Relaxed crystal structures

GeMoO2 (P2/c), relaxed in r2SCAN+U:
{"group": "P2/c", "cell": {"a": 6.772, "b": 3.057, "c": 5.443, "beta": 106.16}, "sites": [["Ge", "2e", 0, 0.1539, 0.25], ["Mo", "2f", 0.5, 0.7225, 0.25], ["O", "4g", 0.324, 0.2206, 0.3614]]}

Ge2Mo2O7 (C2/m), relaxed in r2SCAN+U:
{"group": "C2/m", "cell": {"a": 6.649, "b": 8.792, "c": 4.895, "beta": 100.68}, "sites": [["Mo", "4g", 0, 0.3126, 0], ["Ge", "4i", 0.2344, 0, 0.4065], ["O", "2c", 0, 0, 0.5], ["O", "4i", 0.397, 0, 0.7351], ["O", "8j", 0.2434, 0.1669, 0.2134]]}
